Relaxed structures from a DFT study of the reaction Hf-O + H2O → Hf-OH + H-O of one molecule with one Hf-O bond in amorphous HfAl2O5

They can include metastable forms, forms that only their symmetry keeps from distorting, and reference structures, such as a clean host or a free molecule. Many lattices were held, and may come from another functional. Learned potentials proposed many of the starting structures, and made any amorphous part.

A cell of the film with the gas or its products, at a minimum along the reaction's path (28 Al, 2 H, 14 Hf and 71 O atoms), relaxed in r2SCAN+rVV10:
115
Lattice="10.7325 -0.2375 -0.228 -0.2311 10.6139 0.0199 -0.227 0.023 10.953" pbc="T T T"
O 9.279 3.92 -0.155
O 9.571 -0.017 -0.047
Al 9.044 7.215 0.045
Hf 3.787 6.482 0.085
Hf 8.844 1.982 0.363
Al 5.558 3.32 0.414
O 4.556 4.738 0.458
O 5.592 9.739 0.493
Hf 0.391 5.3 0.74
Al 6.212 8.124 0.733
O -0.193 8.661 0.722
O 1.973 6.425 0.814
O 0.196 2.445 1.149
Al 4.648 0.189 1.23
O 7.19 3.23 1.219
O 7.895 8.135 1.228
O 4.825 1.958 1.309
O 9.479 6.006 1.403
O 2.826 9.975 1.419
Al 8.098 4.808 1.512
O 4.955 7.257 1.592
Hf 9.489 9.673 1.749
O 8.524 0.931 2.097
Al 1.036 1.787 2.531
O 6.971 5.834 2.533
O 0.726 0.054 2.555
O 1.022 4.569 2.597
O 8.988 3.713 2.762
O 2.72 1.72 2.962
O 4.904 0.162 3.087
Al 7.865 2.317 3.069
Al 4.516 2.138 3.154
Al 5.293 6.508 3.236
Al 7.892 7.255 3.199
O 9.228 8.434 3.343
O 4.136 3.936 3.443
Al 2.592 4.825 3.489
Al 10.558 3.735 3.638
O 3.409 6.39 3.567
O 6.3 8.103 3.645
Hf 2.394 10.246 3.574
O 6.259 2.604 3.717
O 0.05 2.215 3.915
O 1.309 8.635 4.076
Al 5.311 9.465 4.163
O 3.713 8.888 4.528
O 8.302 1.513 4.663
O 8.631 6.462 4.675
Al 2.597 7.461 4.76
Al 9.955 1.043 4.929
O 1.737 4.018 4.866
Al 5.333 3.965 4.88
O 5.566 5.773 4.932
O 1.054 6.44 4.933
Hf 10.405 7.772 4.926
O 4.522 2.06 5.136
O 2.104 0.641 5.303
O 9.977 4.133 5.272
O 10.043 9.961 5.305
O 5.927 10.168 5.688
Hf 6.599 1.638 5.859
O 6.92 3.726 5.898
Hf 2.739 2.659 5.996
H 8.84 9.306 6.036
Hf 8.414 5.101 6.173
Al 0.723 5.186 6.151
H 7.679 8.038 6.334
O 4.226 4.17 6.449
O 3.259 6.971 6.435
O 8.587 8.413 6.479
Al 4.848 6.113 6.588
O -0.161 1.846 6.718
O 10.308 6.197 6.74
O 0.951 8.587 6.817
Hf 1.01 0.057 7.067
O 6.052 7.547 7.094
Al 5.588 9.224 7.152
O 1.546 4.25 7.349
O 8.038 1.157 7.38
O 5.467 2.006 7.544
O 2.263 1.608 7.595
Al 9.422 2.241 7.661
O 8.948 3.894 7.902
O 8.071 6.171 7.953
O 4.064 9.146 7.955
O 9.976 9.764 8.143
Al 4.957 3.677 8.216
O 5.469 5.399 8.169
Hf 9.85 7.598 8.208
Hf 2.455 7.981 8.166
O 6.232 10.042 8.615
O 1.894 10.131 8.786
Al 2.207 4.467 8.924
Al 6.549 6.693 8.86
Al 5.959 1.376 9.116
O 3.404 3.183 9.056
O 2.849 6.107 9.092
Hf 8.304 10.35 9.103
Al 2.942 1.295 9.171
O 9.905 1.746 9.275
Al 8.607 4.947 9.346
O 0.831 8.002 9.411
O 8.29 8.284 9.484
O 5.852 3.114 9.7
Al 4.695 9.409 9.696
O 4.452 0.609 9.784
O 9.889 6.151 9.825
O 5.502 7.685 9.984
O 7.368 1.164 10.084
O 1.059 4.072 10.223
O 3.136 8.526 10.262
O 7.404 5.908 10.391
O 1.768 1.146 10.52
Al 0.579 2.391 10.469
Hf 1.347 9.521 10.752

A cell of the film after the reaction (28 Al, 2 H, 14 Hf and 71 O atoms), relaxed in r2SCAN+rVV10:
115
Lattice="10.7325 -0.2375 -0.228 -0.2311 10.6139 0.0199 -0.227 0.023 10.953" pbc="T T T"
O 9.258 3.926 -0.133
O 9.571 -0.028 -0.028
Al 9.053 7.229 0.043
Hf 3.795 6.48 0.075
Hf 8.844 1.974 0.372
Al 5.547 3.304 0.416
O 4.553 4.731 0.453
O 5.581 9.73 0.494
Hf 0.392 5.331 0.725
Al 6.21 8.117 0.738
O -0.188 8.663 0.744
O 1.979 6.444 0.801
Al 4.639 0.173 1.242
O 0.197 2.442 1.159
O 7.176 3.215 1.228
O 7.895 8.141 1.23
O 4.81 1.944 1.312
O 9.479 6.019 1.403
O 2.81 9.968 1.433
Al 8.09 4.815 1.462
O 4.944 7.255 1.591
Hf 9.479 9.67 1.774
O 8.524 0.937 2.116
Al 1.04 1.785 2.534
O 6.959 5.828 2.513
O 0.711 0.059 2.586
O 1.026 4.596 2.585
O 8.977 3.733 2.741
O 2.718 1.708 2.977
O 4.905 0.153 3.092
Al 7.847 2.345 3.056
Al 4.511 2.126 3.161
Al 5.285 6.505 3.234
Al 7.888 7.233 3.194
O 4.133 3.928 3.442
O 9.224 8.412 3.365
Al 2.594 4.823 3.482
Al 10.543 3.787 3.602
O 3.396 6.391 3.563
O 6.298 8.091 3.642
Hf 2.377 10.233 3.588
O 6.245 2.605 3.727
O 0.068 2.271 3.901
O 1.287 8.643 4.125
Al 5.308 9.452 4.167
O 3.705 8.878 4.528
O 8.627 6.393 4.649
O 8.303 1.574 4.672
Al 2.577 7.455 4.76
Al 9.968 1.207 4.949
O 1.753 4.027 4.866
Al 5.333 3.967 4.879
O 5.546 5.772 4.931
O 1.027 6.415 4.922
Hf 10.368 7.7 4.951
O 4.512 2.036 5.138
O 2.047 0.64 5.311
O 9.978 4.097 5.267
O 9.995 10.071 5.256
H 9.19 9.7 5.729
O 5.924 10.16 5.69
Hf 6.588 1.629 5.864
O 6.907 3.725 5.911
Hf 2.744 2.659 5.991
Al 0.732 5.15 6.149
Hf 8.419 5.076 6.188
H 7.882 7.9 6.26
O 4.226 4.158 6.449
O 3.227 6.958 6.433
O 8.738 8.337 6.422
Al 4.828 6.103 6.598
O -0.151 1.876 6.764
O 10.328 6.136 6.758
O 0.902 8.602 6.821
Hf 1.023 0.074 7.103
O 6.016 7.51 7.126
Al 5.605 9.198 7.151
O 1.565 4.22 7.346
O 8.029 1.162 7.39
O 5.46 1.995 7.548
O 2.292 1.606 7.599
Al 9.407 2.237 7.701
O 8.941 3.887 7.922
O 4.062 9.134 7.946
O 8.058 6.153 7.965
O 9.97 9.807 8.133
Al 4.954 3.66 8.225
O 5.445 5.377 8.185
Hf 9.823 7.605 8.165
Hf 2.439 7.982 8.164
O 6.233 10.028 8.618
O 1.897 10.136 8.786
Al 2.205 4.462 8.927
Al 6.525 6.674 8.853
Al 5.965 1.362 9.118
O 3.405 3.181 9.082
O 2.832 6.11 9.086
Hf 8.301 10.34 9.115
Al 2.952 1.304 9.186
O 9.891 1.753 9.311
Al 8.601 4.951 9.357
O 0.809 8.024 9.4
O 8.304 8.287 9.486
O 5.856 3.098 9.705
Al 4.689 9.401 9.691
O 4.455 0.602 9.784
O 9.885 6.153 9.825
O 5.494 7.674 9.991
O 7.363 1.145 10.102
O 1.05 4.076 10.223
O 3.126 8.525 10.255
O 7.396 5.905 10.409
O 1.765 1.144 10.522
Al 0.581 2.394 10.482
Hf 1.338 9.511 10.756

A cell of the film after the gas was taken out (28 Al, 14 Hf and 70 O atoms), relaxed in r2SCAN+rVV10:
112
Lattice="10.7325 -0.2375 -0.228 -0.2311 10.6139 0.0199 -0.227 0.023 10.953" pbc="T T T"
O 9.635 -0.012 -0.105
Hf 3.781 6.468 0.09
Al 8.996 7.153 0.072
Hf 8.84 1.977 0.334
Al 5.597 3.332 0.404
O 4.586 4.738 0.433
O 5.586 9.737 0.505
Hf 0.375 5.197 0.739
Al 6.203 8.12 0.743
O -0.185 8.624 0.707
O 1.962 6.34 0.797
O 0.194 2.488 1.123
Al 4.658 0.211 1.224
O 7.231 3.286 1.222
O 7.885 8.138 1.212
O 4.864 1.976 1.31
O 9.454 5.917 1.394
O 2.848 9.98 1.421
O 4.972 7.222 1.608
Al 8.077 4.816 1.742
Hf 9.499 9.652 1.69
O 8.528 0.927 2.066
O 0.727 0.071 2.496
Al 1.028 1.808 2.507
O 1.008 4.556 2.625
O 7.001 5.885 2.688
O 2.716 1.741 2.929
O 8.978 3.698 2.87
O 4.889 0.187 3.092
Al 4.51 2.169 3.148
Al 7.873 2.271 3.09
Al 5.269 6.54 3.287
O 9.264 8.408 3.274
Al 7.842 7.353 3.359
O 4.12 3.968 3.456
Al 2.569 4.866 3.522
Hf 2.394 10.267 3.547
O 3.416 6.42 3.604
O 6.264 2.622 3.705
O 6.247 8.157 3.67
O 0.026 2.185 3.904
Al -0.144 3.948 3.932
O 1.338 8.609 3.937
Al 5.277 9.517 4.2
O 3.687 8.938 4.576
O 8.277 1.428 4.651
Al 2.605 7.498 4.8
Al 9.934 0.95 4.885
O 1.7 4.006 4.875
Al 5.324 3.973 4.891
O 1.089 6.454 4.933
O 8.582 6.719 4.888
O 5.575 5.782 4.969
O 4.519 2.084 5.126
Hf -0.253 8.103 5.1
O 10.132 9.892 5.216
O 2.113 0.674 5.284
O 9.958 4.232 5.285
O 5.906 10.183 5.721
Hf 6.588 1.639 5.865
O 6.925 3.731 5.894
Hf 2.731 2.664 6.006
Al 0.716 5.25 6.174
Hf 8.37 5.158 6.187
O 10.536 1.566 6.427
O 4.218 4.167 6.459
O 3.284 6.954 6.453
Al 4.855 6.097 6.63
O 10.343 6.323 6.742
O 1.197 8.652 6.658
Hf 1.015 0.034 7.014
O 5.985 7.517 7.194
Al 5.596 9.201 7.164
O 8.008 1.199 7.386
O 1.524 4.276 7.353
O 5.441 1.98 7.543
O 2.235 1.603 7.594
Al 9.424 2.256 7.604
O 8.959 3.92 7.862
O 9.8 9.569 7.862
O 8.083 6.198 7.957
O 4.053 9.2 7.967
Hf 2.482 7.988 8.147
Al 4.964 3.645 8.223
O 5.505 5.343 8.181
Hf 9.838 7.532 8.298
O 6.244 10.033 8.62
O 1.8 10.146 8.811
Al 2.223 4.468 8.917
Al 6.525 6.692 8.861
O 3.408 3.17 9.042
Al 5.965 1.342 9.107
O 2.876 6.104 9.088
Hf 8.318 10.338 9.056
Al 2.927 1.29 9.174
O 9.964 1.663 9.166
Al 8.588 4.927 9.341
O 0.84 7.997 9.382
O 8.287 8.29 9.518
O 5.875 3.076 9.697
Al 4.691 9.404 9.711
O 4.442 0.601 9.792
O 9.885 6.119 9.863
O 5.479 7.68 10.002
O 7.375 1.12 10.086
O 1.077 4.042 10.195
O 3.124 8.528 10.27
Al 0.572 2.369 10.431
O 7.394 5.911 10.354
O 1.786 1.152 10.558
O 9.116 3.853 10.666
Hf 1.356 9.515 10.779

A cell of the film with the gas or its products, at a minimum along the reaction's path (28 Al, 2 H, 14 Hf and 71 O atoms), relaxed in r2SCAN+rVV10:
115
Lattice="10.7023 0.4296 -0.0878 0.433 10.5513 0.0569 -0.091 0.0595 11.0292" pbc="T T T"
O 2.01 4.548 0.321
O 6.952 6.627 0.296
Al 9.415 4.505 0.367
Al 3.588 5.644 0.429
O 0.263 0.962 0.545
O 5.417 1.84 0.608
O 7.79 3.984 0.839
O 9.996 6.117 0.803
O 4.356 7.373 0.777
O 9.861 9.525 1.128
Al 3.882 0.944 1.165
O 2.612 2.143 1.309
Al 5.993 7.645 1.349
O 6.846 9.26 1.285
O 0.15 3.352 1.568
O 1.262 6.955 1.633
O 3.027 9.766 1.652
Hf 1.128 8.973 2.139
Al 8.443 9.172 2.121
Al 10.611 2.101 2.194
O 3.653 5.021 2.159
Al 7.405 3.134 2.335
Hf 2.028 3.728 2.468
O 8.903 2.206 2.627
O 8.497 7.465 2.569
Hf 10.421 6.633 2.742
O 4.352 0.557 2.799
O 5.946 7.008 2.99
O 6.639 4.584 3.079
O 0.168 0.084 3.193
Al 7.544 6.174 3.335
O 6.621 1.924 3.394
Al 4.907 4.894 3.357
Al 3.756 9.713 3.397
O 1.136 2.275 3.62
O 2.537 8.405 3.65
O 10.759 8.435 3.55
O 8.618 10.115 3.552
O 9.122 5.264 3.674
O 1.189 5.112 3.798
Al 5.009 1.668 4.004
Al 8.163 1.292 4.086
O 4.336 3.331 4.134
O 4.929 8.95 4.537
Al 1.031 0.767 4.628
O 2.685 0.187 4.751
O 4.612 5.838 4.84
Al 5.608 7.357 4.821
Al 9.896 9.524 4.752
O 7.303 6.458 5.088
O 8.527 2.735 5.194
Al 1.95 8.184 5.27
O 5.131 0.818 5.518
Al 1.272 5.013 5.54
Hf 8.656 4.657 5.561
O 0.861 9.569 5.59
O 9.652 8.117 5.746
O 9.208 10.927 5.678
Al 4.381 9.977 5.945
O 2.435 3.777 6.058
O 1.688 6.626 6.115
Hf 4.411 4.342 6.239
O 10.568 4.771 6.227
O 0.478 1.443 6.265
O 5.746 7.627 6.605
O 3.037 8.778 6.635
O 6.657 4.65 6.658
Al 9.005 1.69 6.824
H 8.435 9.949 6.818
Al 1.698 2.529 7.044
Al 6.976 6.397 6.987
Al 5.594 1.067 7.234
O 5.132 2.813 7.222
O 8.757 6.129 7.297
O 2.74 1.124 7.417
O 7.291 1.486 7.426
Hf 1.518 10.257 7.545
O 8.749 3.398 7.554
Hf 9.941 7.831 7.596
O 8.35 9.268 7.551
O 5.246 10.004 7.555
O 3.802 5.505 7.686
Al 6.897 3.227 7.796
Hf 2.674 7.04 8.061
O 0.962 8.377 8.185
O 10.003 0.747 8.274
Al 5.676 8.382 8.269
Hf 9.981 4.695 8.44
H 7.902 9.593 8.372
O 1.064 3.134 8.539
O 0.475 5.945 8.747
O 6.616 6.808 8.68
O 4.087 8.166 9.013
Al 3.502 0.798 9.078
O 5.292 1.239 9.108
O 6.483 3.609 9.442
O 2.427 10.373 9.419
O 6.829 9.052 9.581
O 9.409 8.101 9.711
O 3.247 2.421 9.848
O 8.482 5.478 9.87
Al 7.783 7.317 9.925
O 10.092 3.629 10.141
Al 4.954 2.964 10.185
O 2.476 6.77 10.19
Hf 10.291 10.748 10.396
O 8.039 0.825 10.53
Hf 1.362 2.791 10.646
Al 6.72 4.983 10.584
Hf 0.457 6.822 10.722
Hf 6.651 10.733 10.713
O 4.87 4.712 10.844
Hf 3.153 8.821 10.751
O 4.487 10.413 10.827
O 1.085 8.824 10.95

A cell of the film after the reaction (28 Al, 2 H, 14 Hf and 71 O atoms), relaxed in r2SCAN+rVV10:
115
Lattice="10.7023 0.4296 -0.0878 0.433 10.5513 0.0569 -0.091 0.0595 11.0292" pbc="T T T"
Al 9.423 4.536 0.319
O 2.004 4.581 0.296
O 7.025 6.659 0.323
Al 3.636 5.681 0.406
O 0.27 0.974 0.583
O 5.454 1.906 0.583
O 7.807 4 0.78
O 9.994 6.142 0.819
O 4.403 7.401 0.752
Al 3.952 1.079 1.188
O 9.848 9.614 1.227
O 2.615 2.205 1.318
Al 6.027 7.687 1.338
O 6.838 9.322 1.303
O 0.142 3.371 1.506
O 1.237 6.971 1.691
O 3.006 9.656 1.721
O 3.66 5.07 2.136
Al 10.614 2.135 2.19
Hf 1.107 8.985 2.224
Al 8.406 9.251 2.179
Al 7.4 3.17 2.281
Hf 1.996 3.856 2.384
O 8.917 2.249 2.615
O 8.484 7.537 2.598
O 4.253 0.596 2.831
Hf 10.39 6.693 2.771
O 6.605 4.637 2.962
O 5.944 7.072 2.99
O 6.566 1.87 3.171
O 0.228 0.142 3.306
Al 4.903 4.914 3.344
Al 7.522 6.187 3.262
Al 3.719 9.695 3.432
O 1.132 2.422 3.58
O 9.105 5.305 3.636
O 8.518 10.169 3.639
O 10.726 8.497 3.659
O 1.187 5.165 3.815
O 2.473 8.415 3.771
Al 8.108 1.405 4.049
Al 5.036 1.694 3.981
O 4.398 3.365 4.157
Al 1.13 1.006 4.589
O 4.911 8.956 4.561
O 2.619 0.147 4.808
O 4.617 5.859 4.831
Al 5.606 7.371 4.835
Al 9.783 9.627 4.828
O 7.996 2.967 4.961
O 7.314 6.484 5.052
H 8.439 7.588 5.335
Al 1.824 8.129 5.348
O 9.013 0.72 5.475
O 5.107 0.844 5.496
Hf 8.593 4.656 5.522
Al 1.257 4.959 5.554
O 9.263 8.074 5.576
Al 4.377 9.981 5.957
O 2.463 3.755 6.066
O 0.51 9.097 6.09
Hf 4.447 4.354 6.232
O 10.537 4.707 6.18
O 1.55 6.584 6.219
O 0.664 1.362 6.272
O 5.791 7.604 6.63
O 2.984 8.771 6.649
O 6.662 4.706 6.708
Al 8.962 1.472 7.072
Al 1.806 2.486 7.089
Al 7.001 6.405 7.089
Al 5.576 1.038 7.231
O 5.165 2.809 7.193
O 8.801 6.229 7.29
O 2.841 1.078 7.488
O 7.262 1.44 7.483
O 8.779 3.324 7.452
Hf 10.044 7.982 7.519
O 5.309 9.957 7.5
O 8.588 9.311 7.611
Hf 1.596 10.21 7.619
Al 6.915 3.214 7.75
O 3.809 5.505 7.684
Hf 2.676 7.022 8.13
O 10.062 0.749 8.338
Al 5.69 8.392 8.297
Hf 9.995 4.716 8.369
H 8.178 9.594 8.444
O 1.09 3.137 8.521
O 1.061 8.378 8.47
O 0.49 5.946 8.747
O 6.587 6.783 8.762
O 4.069 8.234 9.026
O 5.268 1.225 9.106
Al 3.491 0.849 9.187
O 6.51 3.63 9.398
O 2.379 10.48 9.534
O 6.828 9.038 9.622
O 9.48 8.107 9.729
O 8.515 5.505 9.828
O 3.267 2.5 9.863
Al 7.834 7.36 9.923
O 10.095 3.649 10.084
Al 4.987 3.017 10.161
O 2.512 6.781 10.236
O 8.06 0.801 10.5
Al 6.75 5.04 10.523
Hf 10.324 10.719 10.45
Hf 1.346 2.799 10.63
Hf 0.476 6.822 10.722
Hf 6.665 10.744 10.694
O 4.905 4.759 10.809
Hf 3.141 8.854 10.809
O 4.461 10.48 10.901
O 1.084 8.823 11.056

A cell of the film after the gas was taken out (28 Al, 14 Hf and 70 O atoms), relaxed in r2SCAN+rVV10:
112
Lattice="10.7023 0.4296 -0.0878 0.433 10.5513 0.0569 -0.091 0.0595 11.0292" pbc="T T T"
O 1.147 8.754 0.048
O 7.023 6.665 0.203
Al 9.447 4.541 0.283
O 2.012 4.584 0.286
Al 3.666 5.671 0.385
O 0.273 0.982 0.571
O 5.497 1.935 0.556
O 7.838 3.988 0.744
O 4.415 7.4 0.738
O 9.992 6.159 0.764
Al 4.007 1.129 1.158
O 2.629 2.202 1.307
Al 6.054 7.664 1.284
O 6.853 9.3 1.271
O 9.828 9.587 1.275
O 0.15 3.386 1.507
O 1.205 6.96 1.723
O 2.939 9.583 1.717
O 3.68 5.046 2.101
Al 10.619 2.133 2.18
Al 7.391 3.109 2.215
Al 8.376 9.226 2.218
Hf 1.059 8.952 2.275
Hf 2.014 3.845 2.382
O 8.917 2.214 2.605
O 8.502 7.495 2.561
O 4.233 0.569 2.785
Hf 10.382 6.638 2.771
O 6.622 4.592 2.905
O 5.981 7.04 2.931
O 6.571 1.808 3.122
Al 7.54 6.145 3.245
O 0.241 0.135 3.28
Al 4.925 4.856 3.3
Al 3.678 9.679 3.4
O 1.132 2.412 3.577
O 9.125 5.238 3.598
O 8.467 10.09 3.721
O 1.219 5.155 3.824
O 2.395 8.416 3.796
Al 5.04 1.651 3.944
O 10.64 8.347 3.943
Al 8.106 1.37 4.042
O 4.405 3.322 4.111
O 4.881 8.919 4.476
Al 1.128 0.984 4.577
O 2.627 0.138 4.782
O 4.623 5.826 4.76
Al 5.608 7.345 4.755
O 7.931 2.924 4.957
O 7.346 6.44 4.997
Al 9.534 9.533 5.097
Al 1.636 8.071 5.309
O 9.026 0.733 5.482
O 5.123 0.8 5.454
Hf 8.618 4.592 5.49
Al 1.271 4.896 5.558
Al 4.385 9.927 5.9
O 2.52 3.736 6.064
O 10.59 4.528 6.133
Hf 4.518 4.372 6.209
O 0.42 9.021 6.216
O 0.683 1.296 6.276
O 1.386 6.549 6.277
O 8.745 8.604 6.403
O 5.737 7.575 6.533
O 2.93 8.727 6.604
O 6.725 4.744 6.698
Al 7.166 6.536 6.863
Al 8.973 1.458 7.084
Al 1.829 2.453 7.057
O 5.216 2.791 7.13
Al 5.585 1.012 7.193
O 8.971 6.149 7.157
O 8.794 3.271 7.44
O 5.321 9.928 7.439
O 2.856 1.046 7.483
O 7.274 1.384 7.489
Hf 10.191 7.877 7.519
Hf 1.619 10.162 7.627
Al 6.938 3.207 7.703
O 3.818 5.473 7.662
Hf 2.77 7.04 8.119
Al 5.747 8.38 8.212
O 10.017 0.62 8.331
Hf 10.033 4.654 8.333
O 1.108 3.063 8.51
O 1.154 8.318 8.534
O 6.762 6.871 8.554
O 0.525 5.858 8.801
O 4.141 8.222 9.016
O 5.26 1.206 9.075
Al 3.493 0.846 9.183
O 6.529 3.613 9.357
O 9.5 8.149 9.542
O 2.388 10.469 9.54
O 6.87 9.047 9.557
O 8.538 5.492 9.767
Al 7.861 7.381 9.827
O 3.287 2.497 9.861
Al 5.011 3.016 10.125
O 10.11 3.622 10.072
O 2.542 6.786 10.24
Al 6.797 5.01 10.488
Hf 10.302 10.717 10.475
O 8.061 0.827 10.581
Hf 1.362 2.794 10.624
Hf 6.682 10.705 10.634
Hf 0.506 6.816 10.696
O 4.936 4.761 10.768
Hf 3.133 8.856 10.819
O 4.467 10.483 10.918

A cell of the film after the reaction (28 Al, 2 H, 14 Hf and 71 O atoms), relaxed in r2SCAN+rVV10:
115
Lattice="10.7325 -0.2375 -0.228 -0.2311 10.6139 0.0199 -0.227 0.023 10.953" pbc="T T T"
O 9.195 4.095 -0.056
O 9.35 0.048 -0.039
Al 8.907 7.338 0.019
Hf 1.497 9.279 0.021
Hf 3.753 6.603 0.079
Hf 8.879 2.11 0.313
O 5.609 9.813 0.428
Al 5.378 3.413 0.502
O 10.384 8.48 0.469
O 4.339 4.83 0.593
O 1.882 6.956 0.724
Al 6.169 8.194 0.71
Hf 0.359 5.65 0.802
O 0.268 2.481 1.128
O 7.087 3.332 1.142
Al 4.68 0.222 1.223
O 7.827 8.26 1.192
O 4.753 1.984 1.356
Al 8.044 4.889 1.375
O 9.363 6.177 1.451
O 2.937 9.869 1.47
O 4.907 7.363 1.577
Hf 9.408 9.816 1.762
O 8.546 1.066 2.08
O 0.769 0.08 2.382
Al 1.085 1.809 2.492
O 6.923 5.897 2.471
O 1.089 4.781 2.591
O 8.993 3.821 2.682
O 2.736 1.676 3.035
O 4.951 0.177 3.078
Al 7.917 2.432 3.053
Al 4.545 2.127 3.221
Al 5.296 6.596 3.219
Al 7.898 7.265 3.163
O 9.175 8.505 3.273
O 4.191 3.95 3.43
Hf 2.422 10.191 3.442
Al 2.674 4.896 3.52
O 3.443 6.475 3.589
O 6.304 8.159 3.616
O 6.309 2.613 3.691
Al -0.167 4.148 3.769
O 1.355 8.592 3.827
O 0.195 2.414 3.855
Al 5.338 9.506 4.183
O 8.461 1.691 4.639
O 8.717 6.503 4.636
O 3.717 8.971 4.604
Al 5.468 4.036 4.798
Al 2.572 7.532 4.818
Hf 10.404 7.852 4.782
Al 10.125 1.28 4.883
O 1.906 4.15 4.94
O 5.653 5.854 4.875
O 1.045 6.495 4.95
O -0.304 10.483 5.046
O 4.628 2.087 5.187
O 10.081 4.167 5.242
O 2.426 0.659 5.514
O 5.966 10.243 5.688
Hf 6.78 1.692 5.838
O 7.069 3.827 5.763
H 3.207 0.213 5.888
Hf 2.868 2.769 6.09
Al 0.829 5.21 6.175
Hf 8.539 5.162 6.168
O 4.376 4.265 6.334
O 3.324 6.871 6.416
O 9.501 8.588 6.414
Al 4.953 6.121 6.545
O 1.41 8.659 6.494
O 0.076 1.867 6.751
Hf 0.346 10.364 6.956
O -0.262 6.36 7.149
Al 5.617 9.272 7.127
O 5.98 7.585 7.182
O 8.306 1.084 7.271
O 1.611 4.203 7.408
O 6.015 2.239 7.581
Al 9.572 2.275 7.696
O 3.994 9.246 7.837
H 2.882 10.34 7.79
O 3.558 2.42 7.894
O 8.987 3.911 7.914
O 8.089 6.207 7.929
Al 5 3.674 8.024
O 2.273 0.166 8.082
Hf 2.509 7.843 8.063
O 5.516 5.389 8.156
Hf 9.737 7.657 8.175
O 10.004 9.886 8.406
O 6.142 10.157 8.607
Al 6.544 6.761 8.831
Hf 8.452 -0.151 9.063
Al 1.937 4.482 9.094
O 2.805 6.042 9.129
Al 5.824 1.496 9.171
O 0.855 8.265 9.166
Al 2.866 1.378 9.269
Al 8.677 5.023 9.343
O 9.975 1.873 9.352
O 8.107 8.35 9.388
O 5.271 3.134 9.74
Al 4.661 9.466 9.656
O 4.365 0.617 9.819
O 7.369 1.485 9.926
O 2.321 2.919 9.891
O 9.826 6.349 9.882
O 5.405 7.705 9.976
O 3.087 8.622 10.087
O 0.652 4.478 10.283
O 7.365 5.981 10.371
O 1.545 0.667 10.476
Al 0.742 2.388 10.491

A cell of the film after the gas was taken out (28 Al, 14 Hf and 70 O atoms), relaxed in r2SCAN+rVV10:
112
Lattice="10.7325 -0.2375 -0.228 -0.2311 10.6139 0.0199 -0.227 0.023 10.953" pbc="T T T"
O 9.713 0.155 -0.126
O 9.382 4.099 -0.134
Al 8.929 7.301 0.004
Hf 3.535 6.338 0.082
Hf 1.541 9.009 0.128
Hf 8.873 2.16 0.275
Al 5.503 3.338 0.535
O 10.316 8.446 0.455
O 5.453 9.792 0.467
O 4.538 4.755 0.576
Al 6.064 8.153 0.691
Hf 0.424 5.588 0.848
O 0.302 2.404 0.973
O 1.786 7.087 0.963
O 7.184 3.322 1.198
O 7.771 8.268 1.179
Al 4.6 0.213 1.328
O 4.726 1.983 1.392
Al 8.053 4.918 1.52
O 9.368 6.167 1.457
O 4.816 7.247 1.51
O 2.825 9.895 1.543
Hf 9.33 9.784 1.7
O 8.518 1.032 1.996
O 0.655 0.083 2.348
Al 1.032 1.827 2.432
O 6.923 5.954 2.484
O 1.049 4.764 2.698
O 8.916 3.818 2.759
O 4.917 0.208 3.117
O 2.64 1.62 3.095
Al 7.879 2.341 3.066
Al 5.263 6.585 3.174
Al 7.857 7.385 3.166
Al 4.43 2.109 3.305
O 9.172 8.626 3.372
O 4.155 3.948 3.505
Hf 2.205 10.15 3.499
Al 10.482 3.903 3.565
O 6.211 8.189 3.581
Al 2.613 4.889 3.713
O 3.467 6.445 3.651
O 0.075 2.427 3.75
O 6.258 2.565 3.771
O 1.266 8.445 3.779
Al 5.236 9.522 4.197
O 8.445 1.493 4.612
O 8.692 6.509 4.571
O 3.6 9.026 4.592
Al 10.193 1.227 4.828
Al 5.471 4.065 4.807
Hf 10.445 7.683 4.824
O 5.745 5.854 4.879
Al 2.597 7.528 4.863
O 0.735 0.163 4.996
O 1.183 6.343 4.955
O 1.917 3.958 5.087
O 4.403 1.987 5.231
O 10.017 4.169 5.255
O 5.883 10.229 5.7
Hf 6.678 1.643 5.846
O 7.057 3.757 5.806
Hf 8.451 5.209 6.135
Al 0.767 5.155 6.202
O 9.649 8.777 6.282
Hf 2.966 2.878 6.435
O 4.472 4.288 6.392
O 3.439 6.893 6.391
O 1.51 8.634 6.447
Al 5.053 6.162 6.553
O -0.139 1.802 6.73
O 10.393 6.274 6.69
Hf 0.599 10.431 7.009
O 6.021 7.661 7.149
Al 5.507 9.311 7.164
O 8.093 1.17 7.31
O 2.42 1.04 7.422
O 1.448 4.289 7.519
O 5.707 2.146 7.56
Al 9.44 2.324 7.603
O 8.975 3.999 7.869
O 8.166 6.327 7.876
O 3.933 9.223 7.949
O 5.73 5.449 8.123
Hf 2.596 7.756 8.072
Hf 9.762 7.775 8.088
Al 5.175 3.788 8.193
O 10 9.997 8.302
O 3.5 3.18 8.477
O 6.104 10.195 8.606
Al 6.631 6.889 8.814
Hf 8.43 -0.1 9.032
O 3.013 5.986 9.01
Al 2.129 4.243 9.136
O 0.887 8.322 9.056
Al 2.749 1.421 9.163
Al 5.829 1.413 9.182
O 9.649 1.85 9.262
Al 8.726 5.095 9.313
O 8.183 8.402 9.359
O 1.523 2.603 9.634
O 4.264 0.676 9.73
Al 4.577 9.457 9.691
O 5.664 3.129 9.797
O 9.959 6.333 9.822
O 5.522 7.804 9.917
O 1.607 0.257 10.166
O 7.273 1.216 10.165
O 3.098 8.426 10.181
O 7.458 6.023 10.314
Al 0.358 1.526 10.392
O 1.667 4.884 10.738
